Relaxed surfaces of CsCa3Nb8O16 (P2/c)

Miller indices refer to the conventional cell with roughly a = 25.4 Å, b = 5.9 Å, c = 5.1 Å, beta = 90.2°. A slab's termination, or an adsorbate's site, needn't be the most stable one. Unless it was free, the lattice is the bulk crystal's, which may come from another functional.

A (221) slab (30 Ca, 10 Cs, 80 Nb and 160 O atoms), relaxed in r2SCAN with the first 96 atoms held:
280
Lattice="11.7848 0 0 -2.3707 25.7236 0 0 0 28.3789" pbc="T T F"
Ca 3.858 5.991 11.99
Ca 8.842 19.608 11.989
O 8.152 4.223 12.134
O 2.256 4.292 12.114
O 1.349 17.863 12.138
O 7.229 17.944 12.126
O 5.217 4.219 12.153
O 11.136 4.276 12.186
O -1.585 17.858 12.159
O 4.327 17.928 12.2
Cs 0.674 12.721 12.357
Nb 0.811 2.803 12.709
Nb 3.733 2.803 12.712
Nb 6.675 2.805 12.706
Nb 9.636 2.808 12.686
Nb -0.134 16.446 12.711
Nb 5.791 16.446 12.719
Nb 8.712 16.444 12.723
Nb 2.829 16.452 12.692
Ca 5.554 25.519 12.653
Nb -0.807 8.742 13.171
Nb 2.155 8.737 13.198
Nb 5.118 8.742 13.179
Nb 8.057 8.744 13.167
Nb -1.691 22.383 13.185
Nb 1.252 22.385 13.178
Nb 4.174 22.385 13.181
Nb 7.134 22.38 13.204
Ca 8.844 25.393 13.238
Cs 4.311 12.468 13.533
O 0.658 7.261 13.69
O 6.569 7.33 13.731
O 5.633 20.912 13.705
O -0.233 20.97 13.738
O 9.54 7.245 13.764
O 3.635 7.325 13.752
O 2.728 20.897 13.776
O 8.617 20.966 13.757
Ca 7.927 5.58 13.901
Ca 1.127 19.197 13.901
O 9.61 1.151 14.043
O 6.706 1.136 14.115
O 0.79 1.205 14.11
O 3.722 1.21 14.087
O -0.121 14.904 14.131
O 2.809 14.91 14.104
O 5.771 14.891 14.118
O 8.71 14.894 14.106
O 0.675 9.749 14.248
O 9.53 9.743 14.275
O 3.629 9.759 14.273
O 6.568 9.762 14.261
O -0.235 23.448 14.269
O 8.617 23.443 14.292
O 2.73 23.502 14.336
O 5.634 23.517 14.264
Ca 11.213 5.456 14.478
Ca 4.412 19.073 14.478
O 0.788 3.683 14.641
O 3.723 3.687 14.622
O 9.611 3.756 14.603
O 5.771 17.323 14.648
O 8.704 17.328 14.627
O 2.8 17.408 14.614
O 6.707 3.741 14.674
O -0.103 17.392 14.689
Cs 8.029 12.185 14.846
Ca 1.125 24.984 15.141
Nb 2.245 2.27 15.194
Nb 5.206 2.273 15.175
Nb 8.166 2.268 15.198
Nb 11.088 2.268 15.201
Nb 1.362 15.911 15.208
Nb 4.282 15.909 15.212
Nb 7.222 15.911 15.2
Nb 10.184 15.916 15.181
Nb 0.688 8.207 15.668
Nb 3.627 8.209 15.656
Nb 6.548 8.207 15.66
Nb 9.51 8.201 15.687
Nb 2.704 21.845 15.693
Nb 5.665 21.848 15.673
Nb 8.607 21.85 15.667
Nb -0.256 21.85 15.67
Ca 4.415 24.858 15.726
Cs -0.119 11.932 16.021
O 8.013 6.725 16.179
O 2.139 6.794 16.22
O 10.99 6.79 16.241
O 1.203 20.377 16.193
O 4.187 20.43 16.245
O 7.122 20.434 16.226
O 5.11 6.709 16.253
O -1.701 20.361 16.264
Ca 3.498 5.045 16.39
Ca 8.482 18.662 16.389
Cs 1.126 13.865 8.04
Nb 2.184 9.624 8.25
Nb 5.147 9.66 8.228
Nb 8.049 9.677 8.247
Nb -0.76 9.654 8.261
Nb -1.64 23.338 8.283
Nb 1.251 23.34 8.297
Nb 4.174 23.338 8.3
Nb 7.199 23.325 8.287
Ca 8.136 0.835 8.531
O 6.631 8.208 8.707
O 0.694 8.334 8.724
O 3.695 8.257 8.679
O 9.518 8.307 8.717
O 8.679 21.931 8.745
O 5.69 22.02 8.726
O -0.172 21.838 8.775
O 2.711 21.946 8.791
Ca 5.093 6.468 9.127
O 0.722 10.801 9.08
O 3.639 10.759 9.09
O 6.592 10.79 9.141
O 9.551 10.795 9.081
Ca -1.721 20.108 9.113
O 6.733 2.319 9.218
O -0.115 16.028 9.207
O 2.753 24.491 9.216
O 8.62 24.482 9.185
O 9.597 2.232 9.268
O 0.794 2.25 9.267
O 3.792 2.287 9.297
O 2.815 15.863 9.28
O 5.795 15.914 9.291
O 8.753 16.06 9.254
O 5.693 24.466 9.28
O -0.188 24.566 9.293
Ca 8.424 6.457 9.557
Ca 1.6 20.065 9.587
O 6.706 4.879 9.684
O 2.824 18.309 9.747
O 5.761 18.303 9.745
O -0.116 18.519 9.695
O 0.781 4.678 9.754
O 9.653 4.711 9.767
Cs 4.901 13.318 9.775
O 3.805 4.833 9.854
O 8.791 18.498 9.875
Nb 7.229 16.975 10.13
Ca 0.572 0.327 10.201
Nb 11.11 3.326 10.189
Nb 2.271 3.36 10.179
Nb 5.239 3.366 10.221
Nb 8.172 3.38 10.24
Nb 4.277 16.934 10.151
Nb -1.551 16.997 10.181
Nb 1.364 16.951 10.198
Cs 8.73 13.255 10.429
Ca 3.935 0.33 10.46
Nb 3.628 9.228 10.676
Nb 0.704 9.255 10.678
Nb 6.593 9.257 10.7
Nb 9.546 9.294 10.698
Nb -0.21 22.902 10.708
Nb 2.75 22.905 10.724
Nb 5.687 22.893 10.678
Nb 8.599 22.884 10.702
O 5.109 7.777 11.191
O 8.076 7.873 11.249
O 10.982 7.872 11.234
O -1.709 21.449 11.219
O 2.185 7.772 11.275
O 7.168 21.431 11.296
O 1.267 21.51 11.277
O 4.193 21.499 11.263
Ca 0.559 6.092 11.381
Ca 5.559 19.694 11.386
O 2.272 1.712 11.556
O 11.133 1.675 11.641
O 5.223 1.764 11.614
O 8.144 1.76 11.603
O 1.345 15.441 11.613
O 4.318 15.46 11.628
O 7.249 15.484 11.591
O 10.191 15.453 11.601
O -0.773 10.305 11.735
O 2.186 10.273 11.735
O 5.103 10.273 11.707
O 8.055 10.315 11.737
O -1.727 24.028 11.749
O 1.264 23.985 11.744
O 4.21 23.973 11.767
O 7.167 24.024 11.825
O 2.282 0.625 16.63
O 5.173 0.629 16.553
O 8.129 0.68 16.611
O 11.075 0.668 16.635
O 1.328 14.348 16.644
O 4.285 14.338 16.642
O 10.154 14.38 16.644
O 7.237 14.379 16.672
O 1.207 22.978 16.738
O -0.79 9.212 16.766
O 2.149 9.2 16.778
O 5.091 9.169 16.788
O 8.022 9.193 16.751
O -1.717 22.941 16.822
O 4.196 22.893 16.776
O 7.117 22.889 16.765
Ca 6.781 4.959 16.993
Ca -0.004 18.561 16.998
O 11.073 3.143 17.102
O 5.172 3.222 17.083
O 8.147 3.154 17.116
O 1.358 16.781 17.145
O 4.264 16.78 17.13
O 10.154 16.881 17.104
O 2.264 3.204 17.16
O 7.231 16.876 17.188
Nb 9.589 1.748 17.654
Nb 0.764 1.751 17.671
Nb 3.741 1.769 17.677
Nb 6.652 1.76 17.701
Nb -0.149 15.398 17.701
Nb 2.794 15.359 17.681
Nb 5.747 15.396 17.679
Nb 8.712 15.425 17.702
Ca 8.405 24.323 17.919
Cs 3.609 11.398 17.95
Nb 4.168 21.273 18.139
Nb 2.106 7.656 18.198
Nb 5.111 7.678 18.249
Nb 8.062 7.719 18.228
Nb 10.975 7.702 18.181
Nb -1.716 21.293 18.2
Nb 1.229 21.327 18.19
Nb 7.1 21.287 18.158
Ca -0.017 24.326 18.178
O 3.548 6.155 18.504
O 8.535 19.82 18.524
O 6.578 6.35 18.634
O 9.516 6.344 18.631
Cs 7.438 11.335 18.604
O 2.686 19.942 18.612
O -0.226 19.975 18.625
O 0.671 6.134 18.684
O 5.634 19.773 18.695
Ca 10.739 4.588 18.792
Ca 3.915 18.196 18.822
O 0.742 0.087 19.086
O 6.647 0.187 19.099
O 3.586 8.593 19.125
O 6.545 8.739 19.088
O 9.525 8.79 19.099
O -0.239 22.403 19.112
O 2.743 22.421 19.111
O 8.548 22.366 19.082
O 3.72 0.171 19.193
O 9.587 0.162 19.162
O 0.67 8.625 19.172
O 5.747 13.863 19.238
O 5.607 22.334 19.161
Ca 2.276 4.545 19.266
O -0.167 13.852 19.299
O 2.789 13.858 19.298
O 8.7 13.894 19.289
Ca 7.247 18.185 19.252
O 3.66 2.721 19.634
O 9.629 2.707 19.588
O 0.727 2.815 19.604
O 6.65 2.633 19.653
O -0.14 16.319 19.655
O 2.822 16.346 19.661
O 5.708 16.445 19.672
O 8.645 16.396 19.7
Ca 4.203 23.818 19.848
Nb 2.195 1.315 20.095
Nb 5.141 1.328 20.092
Nb 8.166 1.315 20.079
Nb 11.088 1.313 20.082
Nb 1.315 14.999 20.118
Nb 4.291 14.976 20.132
Nb 10.156 15.029 20.129
Nb 7.192 14.993 20.151
Cs -0.571 10.788 20.339

A (001) slab (12 Ca, 4 Cs, 32 Nb and 64 O atoms), relaxed in r2SCAN:
112
Lattice="5.8716 0 0 0 25.1565 0 0 0 28.0441" pbc="T T F"
Nb 0.759 16.34 8.385
Nb 3.712 16.38 8.418
Nb 0.754 2.941 8.651
Nb 3.707 2.94 8.702
O 2.239 15.088 9.019
O 5.167 15.077 9.02
O 2.206 17.628 9.129
O 5.217 17.632 9.139
O 2.205 1.62 9.362
O 5.205 1.612 9.361
O 2.203 4.223 9.427
O 5.203 4.228 9.424
Cs 1.178 12.403 9.946
Ca 0.939 19.281 10.137
Ca 0.952 25.042 10.242
Ca 0.944 5.944 10.394
Nb 5.144 16.238 10.857
Nb 2.218 16.256 10.868
Nb 2.21 2.883 11.124
Nb 5.136 2.883 11.109
O 5.213 20.806 11.083
O 2.182 20.881 11.063
O 2.186 23.414 11.116
O 5.217 23.484 11.13
O 5.219 7.4 11.339
O 2.174 7.532 11.305
O 5.133 9.946 11.325
O 2.195 10.024 11.408
O 0.747 15 11.65
O 3.672 15.005 11.656
O 3.671 17.481 11.73
O 0.707 17.573 11.711
Nb 3.652 22.127 11.789
O 0.706 1.525 11.903
O 3.659 1.609 11.932
Nb 0.746 22.128 11.867
O 3.663 4.113 11.993
O 0.709 4.189 11.965
Nb 3.644 8.785 12.019
Nb 0.727 8.8 12.068
Cs 4.436 12.451 12.744
Ca 4.775 19.147 12.659
Ca 4.78 25.042 12.761
Ca 4.771 5.835 12.913
Nb 0.767 16.185 13.393
Nb 3.685 16.18 13.411
O 0.687 20.788 13.544
O 3.645 20.857 13.492
O 3.644 23.332 13.547
Nb 0.761 2.822 13.642
O 0.687 23.406 13.602
Nb 3.674 2.823 13.669
O 0.676 7.401 13.791
O 3.625 7.485 13.756
O 0.695 9.94 13.818
O 3.648 9.937 13.803
O 2.224 14.96 14.241
O 5.176 14.957 14.226
O 2.246 17.412 14.288
O 5.195 17.495 14.254
O 5.185 1.491 14.442
Nb 2.197 22.074 14.375
Nb 5.111 22.075 14.402
O 2.228 1.565 14.497
O 5.184 4.109 14.5
O 2.226 4.04 14.552
Nb 2.186 8.716 14.633
Nb 5.105 8.711 14.651
Ca 1.101 19.062 15.132
Cs 1.436 12.446 15.3
Ca 1.092 25.012 15.283
Ca 1.097 5.75 15.385
Nb 2.228 16.112 16.025
Nb 5.145 16.097 15.976
O 5.163 20.707 16.079
O 2.208 20.784 16.051
O 2.212 23.287 16.112
O 5.165 23.372 16.141
Nb 5.126 2.769 16.177
Nb 2.22 2.77 16.255
O 5.164 7.323 16.333
O 2.201 7.416 16.315
O 2.2 9.892 16.389
O 5.125 9.896 16.394
O 3.677 14.873 16.636
O 0.738 14.95 16.719
O 3.698 17.365 16.739
O 0.653 17.496 16.705
O 0.655 1.413 16.914
O 3.686 1.483 16.928
Nb 0.736 22.014 16.935
Nb 3.662 22.014 16.92
O 3.689 4.016 16.981
O 0.658 4.09 16.961
Nb 3.653 8.64 17.176
Nb 0.727 8.658 17.187
Ca 4.928 18.953 17.65
Ca 4.919 25.012 17.802
Ca 4.932 5.615 17.907
Cs 4.694 12.494 18.098
O 0.668 20.668 18.62
O 3.669 20.674 18.617
O 0.667 23.284 18.683
O 3.667 23.277 18.682
O 0.655 7.265 18.905
O 3.666 7.268 18.915
O 0.705 9.82 19.025
O 3.633 9.809 19.025
Nb 2.164 21.957 19.343
Nb 5.117 21.955 19.393
Nb 2.16 8.517 19.626
Nb 5.113 8.557 19.659

A (12-1) slab (30 Ca, 10 Cs, 80 Nb and 160 O atoms), relaxed in r2SCAN with the first 122 atoms held:
280
Lattice="11.7848 0 0 -3.875 25.2467 0 0 0 30.3798" pbc="T T F"
Cs 7.236 12.901 12.51
O -1.739 23.832 12.502
O 7.113 23.834 12.525
O 1.225 23.904 12.55
O 4.129 23.897 12.476
O 4.129 21.243 12.712
O -1.737 21.308 12.727
O 7.113 21.309 12.746
O 1.224 21.249 12.785
Ca 3.495 0.31 12.881
Ca 6.783 6.258 12.95
Nb -1.638 16.683 13.084
Nb 1.325 16.683 13.064
Nb 4.287 16.685 13.092
Nb 7.208 16.684 13.096
Nb -0.802 9.236 13.261
Nb 2.119 9.235 13.265
Nb 5.081 9.238 13.293
Nb 8.043 9.237 13.273
Ca -0.378 19.663 13.407
Ca 6.785 0.363 13.476
O -0.707 4.611 13.611
O 8.143 4.612 13.63
O 2.277 4.677 13.645
O 5.181 4.671 13.572
O 5.18 2.017 13.807
O 11.077 2.086 13.832
Cs -0.831 13.019 13.847
O 2.276 2.023 13.881
O 8.145 2.088 13.855
O 0.671 10.518 14.024
O 3.601 10.515 13.996
O 6.555 10.533 14.017
O 9.494 10.531 14.005
Ca 2.908 19.715 13.995
O 3.583 7.973 14.2
O 6.561 8.053 14.24
O 9.494 8.051 14.218
O 0.681 7.98 14.275
Nb -1.76 22.72 14.312
Nb 1.2 22.722 14.335
Nb 4.16 22.719 14.316
Nb 7.103 22.719 14.309
Nb 0.776 3.423 14.557
Nb 3.736 3.425 14.581
Nb 6.658 3.426 14.583
Nb 9.6 3.426 14.577
O 1.295 18.165 14.617
O 4.266 18.093 14.674
O 7.2 18.091 14.653
O -1.607 18.171 14.693
Ca -0.932 6.43 14.898
O -1.625 15.63 14.896
O 1.305 15.627 14.868
O 4.267 15.613 14.887
O 7.206 15.612 14.875
Cs 2.807 13.125 15.045
O -0.3 24.122 15.012
O 5.616 24.057 15.037
O -3.204 24.128 15.085
O 2.683 24.059 15.061
O -0.301 21.467 15.248
O -3.205 21.474 15.32
O 2.683 21.534 15.282
O 5.618 21.532 15.262
Ca 10.85 0.535 15.416
Ca 2.353 6.482 15.486
Nb -0.143 16.91 15.627
Nb 2.778 16.909 15.631
Nb 5.717 16.908 15.619
Nb 8.68 16.907 15.599
Nb 0.651 9.462 15.829
Nb 3.614 9.462 15.809
Nb 6.553 9.46 15.797
Nb 9.474 9.46 15.801
Ca 6.978 19.887 15.942
Ca 2.355 0.588 16.012
O 6.648 4.835 16.146
O 0.752 4.895 16.108
O 3.713 4.837 16.166
O 9.632 4.902 16.18
O 0.75 2.241 16.343
O 9.631 2.248 16.416
O 3.715 2.313 16.391
O 6.648 2.31 16.367
Cs 6.524 13.244 16.383
O -0.829 10.74 16.532
O 5.064 10.756 16.541
Ca -1.522 19.939 16.53
O 8.026 10.742 16.56
O 2.125 10.757 16.553
O -0.846 8.198 16.735
O 8.036 8.204 16.811
O 2.131 8.278 16.775
O 5.065 8.276 16.754
Nb 2.673 22.943 16.845
Nb 5.595 22.944 16.847
Nb -3.23 22.947 16.871
Nb -0.269 22.944 16.851
Nb 8.131 3.647 17.093
Nb 11.091 3.649 17.116
Nb 2.228 3.651 17.119
Nb 5.171 3.65 17.112
O -0.163 18.318 17.21
O 2.77 18.316 17.188
O 5.748 18.396 17.228
O 8.65 18.389 17.153
Ca 6.423 6.655 17.434
O -0.163 15.838 17.423
O 2.776 15.837 17.411
O 5.73 15.854 17.432
O 8.66 15.852 17.404
O 7.055 24.346 17.547
Cs -1.623 13.35 17.581
O -1.746 24.283 17.596
O 1.186 24.281 17.573
O 4.151 24.353 17.621
O 7.054 21.692 17.783
O -1.747 21.758 17.817
O 1.188 21.757 17.798
O 4.15 21.698 17.856
Ca 6.421 0.759 17.952
Nb -0.814 8.679 8.292
Nb 2.175 8.665 8.315
Nb 5.109 8.665 8.313
Nb 8.074 8.68 8.281
Cs 7.724 12.772 8.536
O 0.682 9.981 8.771
O 3.64 9.991 8.793
O 6.589 9.992 8.802
O 9.522 10.022 8.826
O 0.654 7.493 9.133
O 3.633 7.533 9.126
O 6.623 7.464 9.11
O 9.549 7.407 9.157
Ca -0.166 19.084 9.328
Nb 1.262 22.372 9.35
Nb 4.209 22.356 9.347
Nb 7.097 22.35 9.358
Nb -1.762 22.354 9.359
Cs -0.13 12.637 9.593
O -1.584 17.52 9.677
O 1.279 17.555 9.721
O 4.244 17.609 9.701
O 7.245 17.564 9.809
O -1.652 15.046 9.901
O 4.276 15.17 9.852
O -0.248 23.614 9.945
O 1.351 15.072 9.974
O 7.211 15.104 9.987
O -3.226 23.678 10.008
O 2.745 23.705 9.971
O 5.674 23.796 10.012
Ca 8.009 5.876 10.079
O -3.187 21.099 10.135
O 2.684 21.109 10.104
O 5.662 21.017 10.202
O -0.244 21.125 10.195
Nb 5.687 16.369 10.434
Ca -0.449 5.977 10.493
Nb -0.143 16.29 10.548
Nb 8.75 16.332 10.47
Nb 2.767 16.392 10.49
Ca 8.004 0.214 10.574
Nb 0.687 9.011 10.744
Nb 3.63 8.981 10.737
Nb 6.554 8.97 10.742
Nb 9.517 8.994 10.756
Ca 4.064 19.395 10.903
Ca 11.318 0.192 10.999
O 9.624 4.453 11.063
Cs 3.539 12.784 11.075
O 0.775 4.378 11.229
O 3.727 4.361 11.222
O 6.744 4.465 11.232
Ca 7.406 19.38 11.172
O 9.617 1.785 11.303
O 3.728 1.905 11.44
O -0.801 10.305 11.435
O 2.142 10.29 11.432
O 5.108 10.27 11.448
O 8.033 10.266 11.421
O 6.743 1.798 11.475
O 0.771 1.886 11.451
O 5.117 7.744 11.742
O 8.032 7.72 11.659
O -0.789 7.824 11.692
O 2.123 7.819 11.678
Nb -3.19 22.496 11.818
Nb -0.251 22.511 11.771
Nb 2.663 22.512 11.797
Nb 5.638 22.499 11.807
Nb 2.255 3.195 12.024
Nb 5.183 3.195 12.007
Nb 11.103 3.199 12.049
O 5.742 17.9 12.048
Nb 8.173 3.2 12.06
O -0.17 17.845 12.072
O 8.679 17.813 12.096
O 2.819 17.935 12.153
O 2.818 15.416 12.338
O 5.754 15.428 12.285
O 8.662 15.394 12.34
Ca 3.493 6.191 12.364
O -0.153 15.372 12.376
Ca 9.707 6.751 18.044
Nb 1.297 17.115 18.128
Nb 4.244 17.124 18.127
Nb 7.209 17.12 18.131
Nb -1.646 17.117 18.154
Nb 2.123 9.718 18.364
Nb 5.03 9.681 18.372
Nb 8.033 9.726 18.41
Nb -0.802 9.759 18.391
Ca 9.717 0.79 18.59
O 8.093 5.108 18.641
O -0.718 5.06 18.69
O 2.22 5.052 18.683
O 5.191 5.118 18.723
Ca 2.477 20.199 18.741
O 8.094 2.484 18.878
O 2.215 2.55 18.915
O 11.07 2.552 18.923
O 0.659 10.999 18.913
O 9.46 10.983 18.921
O 5.191 2.485 18.96
O 3.615 10.901 19.05
O 6.511 10.886 19.002
Ca 5.823 20.181 19.017
O 6.47 8.354 19.131
Cs 2.148 13.407 19.07
O 0.654 8.54 19.171
O 9.494 8.57 19.182
O 3.599 8.363 19.303
Nb -1.764 23.233 19.368
Nb 1.171 23.204 19.384
Nb 4.137 23.181 19.425
Nb 7.081 23.16 19.415
Nb 0.727 3.882 19.621
Nb 3.691 3.875 19.623
Nb 6.662 3.876 19.642
Nb 9.575 3.883 19.649
O -1.652 18.497 19.803
O 1.283 18.539 19.835
O 4.224 18.604 19.781
Ca 1.865 6.922 19.888
O 7.204 18.531 19.864
O 2.6 24.625 19.929
O 1.316 16.012 20.006
O 4.241 15.989 20
O 7.163 15.978 19.995
O 5.622 24.444 20.018
O -3.242 24.505 19.995
O -1.649 16.011 20.052
O -0.291 24.665 20.106
O -3.188 21.984 20.204
O 2.614 22.014 20.163
O 5.615 21.977 20.197
Ca 5.213 6.99 20.323
O -0.325 22.061 20.259
Cs 5.971 13.247 20.382
Ca 1.862 0.959 20.475
Nb -0.137 17.278 20.595
Nb 2.788 17.308 20.604
Nb 5.698 17.29 20.612
Nb 8.618 17.255 20.597
Ca -1.728 20.511 20.744
Ca 5.213 0.943 20.871
O 0.764 5.326 21.212
O 9.567 5.276 21.245
O 3.66 5.427 21.193
O 6.587 5.326 21.254
O 3.656 2.634 21.452
O 6.588 2.742 21.489
O 0.759 2.758 21.457
O 9.573 2.806 21.475
Nb 11.046 4.109 22.043
Nb 2.23 4.107 22.059
Nb 5.11 4.099 22.072
Nb 8.102 4.1 22.051

A (121) slab (30 Ca, 10 Cs, 80 Nb and 160 O atoms), relaxed in r2SCAN with the first 120 atoms held:
280
Lattice="11.7848 0 0 4.9844 25.3109 0 0 0 30.4867" pbc="T T F"
O 14.584 17.61 12.638
O 12.443 7.421 12.716
O 6.569 7.494 12.749
O 5.771 17.529 12.679
O 8.704 17.531 12.658
O 11.682 17.602 12.713
O 9.54 7.413 12.791
O 3.635 7.491 12.771
O 3.629 9.965 13.05
O 6.568 9.966 13.038
O 12.46 9.952 13.026
Ca 16.199 25.133 13.011
Ca 7.927 5.769 13.091
O 9.53 9.949 13.054
Nb 8.607 22.134 13.248
Nb 10.184 16.181 13.348
Nb 5.665 22.133 13.255
Nb 11.529 22.134 13.251
Nb 14.489 22.132 13.274
Cs 8.029 12.435 13.381
Nb 4.282 16.177 13.38
Nb 7.222 16.178 13.367
Nb 13.146 16.178 13.375
O 0.79 1.436 13.728
O 3.722 1.439 13.705
O 6.706 1.368 13.74
O 9.61 1.376 13.667
Ca 11.213 5.703 13.677
O 12.988 20.72 13.917
O 7.122 20.78 13.944
O 0.788 3.954 14.014
O 3.723 3.957 13.994
O 6.707 4.015 14.041
O 9.611 4.023 13.968
O 10.084 20.711 13.989
O 4.187 20.778 13.963
O 7.12 23.299 14.229
O 12.989 23.367 14.217
Ca 8.482 19.032 14.281
O 15.973 23.296 14.253
O 10.085 23.359 14.291
Nb 3.627 8.558 14.578
Nb 6.548 8.557 14.582
Nb 9.51 8.553 14.61
Nb 12.473 8.557 14.59
Cs 11.666 12.299 14.576
Nb 2.245 2.602 14.703
Nb 5.206 2.603 14.683
Nb 8.166 2.6 14.707
Nb 11.088 2.601 14.709
O 4.281 14.77 14.908
O 7.234 14.783 14.932
O 10.164 14.786 14.904
O 13.126 14.768 14.92
Ca 11.767 18.965 14.867
Ca 8.48 24.913 14.946
O 8.013 7.133 15.245
O 4.275 17.243 15.187
O 13.126 17.241 15.208
O 7.252 17.314 15.242
O 10.155 17.322 15.167
O 5.11 7.124 15.32
O 2.139 7.206 15.279
O 10.99 7.203 15.3
Ca 11.77 24.845 15.54
Ca 3.498 5.481 15.62
O 2.139 9.678 15.567
O 5.101 9.661 15.583
O 8.031 9.664 15.555
O 10.984 9.677 15.579
Nb 7.099 21.846 15.78
Nb 10.059 21.844 15.803
Nb 13.02 21.845 15.784
Nb 15.962 21.846 15.777
Cs 3.599 12.147 15.911
Nb 5.755 15.893 15.877
Nb 8.717 15.89 15.904
Nb 11.638 15.889 15.909
Nb 14.577 15.89 15.896
O 5.18 1.088 16.196
O 11.077 1.151 16.234
Ca 6.783 5.415 16.206
O 2.276 1.079 16.269
O 8.145 1.148 16.258
O 8.558 20.432 16.446
O 5.181 3.735 16.498
O 8.143 3.666 16.543
O 11.078 3.669 16.523
O 5.654 20.423 16.518
O 11.542 20.49 16.493
O 14.477 20.492 16.473
O 2.277 3.727 16.57
O 8.559 23.079 16.747
Ca 4.052 18.744 16.81
O 11.543 23.008 16.782
O 14.475 23.011 16.758
O 5.655 23.071 16.82
Nb 2.119 8.269 17.111
Nb 5.081 8.265 17.139
Nb 8.043 8.269 17.119
Nb 10.983 8.27 17.107
Cs 7.236 12.011 17.105
Nb 0.776 2.315 17.212
Nb 3.736 2.312 17.236
Nb 6.658 2.313 17.239
Nb 9.6 2.314 17.232
O 5.735 14.498 17.433
O 8.697 14.48 17.449
O 11.636 14.482 17.437
Ca 7.338 18.677 17.396
O 14.589 14.495 17.461
Ca 15.835 24.625 17.475
O 5.725 17.034 17.696
O 8.696 16.953 17.737
O 11.63 16.955 17.716
O 3.583 6.845 17.774
O 12.465 6.836 17.849
O 6.561 6.915 17.829
O 9.494 6.918 17.808
O 14.607 17.026 17.771
Nb 5.725 22.713 8.311
Nb 8.601 22.706 8.323
Nb 11.57 22.701 8.337
Nb 14.516 22.709 8.33
O 7.172 21.231 8.9
O 4.244 21.346 8.861
O 10.068 21.338 8.898
O 13.05 21.394 8.875
Cs 8.48 13.172 8.985
O 10.072 23.904 9.192
O 13.046 23.857 9.162
O 16.03 23.924 9.16
O 7.178 24.026 9.221
Ca 5.608 19.532 9.452
Nb 3.618 9.007 9.61
Nb 6.587 8.994 9.623
Nb 9.536 8.976 9.616
Nb 12.5 9.002 9.595
O 7.242 15.454 9.907
Ca 8.963 19.503 9.856
O 10.168 15.291 10.002
O 13.148 15.331 10.006
O 4.325 15.474 9.966
Ca 0.636 0.235 10.123
O 2.192 7.589 10.213
O 5.084 7.682 10.214
O 8.052 7.731 10.207
O 11.047 7.65 10.178
O 10.179 17.774 10.245
O 13.117 17.752 10.23
O 7.236 17.982 10.162
O 5.116 10.201 10.343
O 8.068 10.222 10.332
O 10.991 10.186 10.349
O 2.165 10.21 10.396
O 4.361 17.963 10.353
Ca 3.974 0.143 10.524
Cs 12.265 12.797 10.745
Nb 14.579 16.462 10.744
Nb 13.043 22.425 10.724
Nb 15.956 22.428 10.735
Ca 12.438 5.907 10.796
Nb 11.631 16.43 10.773
Nb 5.807 16.501 10.787
Nb 8.72 16.462 10.817
Nb 7.141 22.425 10.752
Nb 10.106 22.421 10.753
O 2.263 1.64 11.16
Ca 3.977 5.923 11.228
O 11.174 1.623 11.334
O 5.201 1.714 11.331
O 8.158 1.75 11.316
Cs 4.302 12.782 11.426
O 5.637 21.024 11.386
O 8.615 21.082 11.429
O 11.551 21.076 11.422
O 2.267 4.307 11.468
O 14.523 21.02 11.463
O 5.201 4.203 11.612
O 8.157 4.197 11.608
O 11.175 4.289 11.635
Ca 12.909 19.294 11.72
O 8.616 23.58 11.719
O 11.547 23.579 11.708
O 5.644 23.656 11.685
O 14.528 23.638 11.766
Nb 9.612 2.894 12.139
Nb 2.159 8.834 12.09
Nb 8.055 8.834 12.065
Nb 10.977 8.82 12.07
Nb 5.114 8.854 12.083
Nb 0.818 2.879 12.188
Nb 3.747 2.88 12.178
Nb 6.684 2.892 12.155
O 5.761 15.088 12.35
O 14.606 15.114 12.342
O 8.698 15.076 12.363
O 11.671 15.094 12.38
Ca 4.394 19.215 12.389
Ca 12.907 25.216 12.4
Ca 10.871 5.231 18.097
O 12.444 9.333 18.145
O 3.594 9.353 18.106
O 6.567 9.371 18.124
O 9.504 9.358 18.137
Ca 7.342 24.542 18.087
Nb 5.652 21.553 18.348
Nb 8.581 21.554 18.331
Nb 11.518 21.567 18.308
Nb 14.447 21.568 18.298
Nb 4.288 15.627 18.416
Nb 7.209 15.613 18.422
Nb 10.151 15.593 18.404
Nb 13.106 15.613 18.396
O 0.737 0.808 18.721
O 9.621 0.791 18.802
O 3.718 0.868 18.778
O 6.649 0.867 18.768
Ca 2.356 5.152 18.766
O 4.09 20.158 18.851
O 10.064 20.244 18.875
O 7.108 20.25 18.879
O 0.742 3.427 19.023
O 12.998 20.139 19.019
O 3.714 3.371 19.065
O 6.65 3.365 19.058
O 9.628 3.423 19.1
Cs 10.963 11.665 19.061
O 7.107 22.696 19.17
O 10.064 22.732 19.156
O 15.875 22.824 19.152
Ca 11.288 18.524 19.258
O 13.002 22.806 19.327
Nb 5.159 2.026 19.734
Nb 8.124 2.022 19.735
Nb 9.458 7.946 19.699
Nb 3.634 8.017 19.714
Nb 6.545 7.984 19.67
Nb 12.471 7.985 19.743
Cs 3 11.65 19.742
Ca 14.611 18.54 19.69
Nb 2.222 2.022 19.763
Nb 11.094 2.019 19.752
Ca 11.29 24.304 19.963
O 10.904 6.483 20.134
O 10.149 14.246 20.144
O 13.099 14.236 20.091
O 4.274 14.261 20.138
O 5.086 6.673 20.241
O 7.197 14.225 20.155
O 8.029 6.465 20.325
O 2.148 6.695 20.257
O 7.213 16.716 20.28
O 4.218 16.797 20.309
O 10.181 16.764 20.273
O 13.073 16.858 20.274
Ca 14.629 24.212 20.364
O 10.94 8.973 20.521
O 2.117 9.116 20.48
O 5.097 9.155 20.485
Ca 6.302 4.943 20.631
O 8.023 8.993 20.58
Nb 11.647 15.44 20.877
Nb 14.55 15.445 20.892
Nb 5.729 15.471 20.871
Nb 8.678 15.453 20.863
Ca 9.657 4.915 21.034
O 8.087 0.42 21.265
O 5.193 0.543 21.294
O 11.019 0.523 21.327
O 2.219 0.59 21.325
Cs 6.785 11.274 21.501
O 2.215 3.053 21.612
O 5.197 3.109 21.589
O 11.021 3.101 21.626
O 8.092 3.216 21.587
Nb 0.749 1.738 22.157
Nb 3.695 1.746 22.15
Nb 6.664 1.741 22.164
Nb 9.54 1.734 22.176
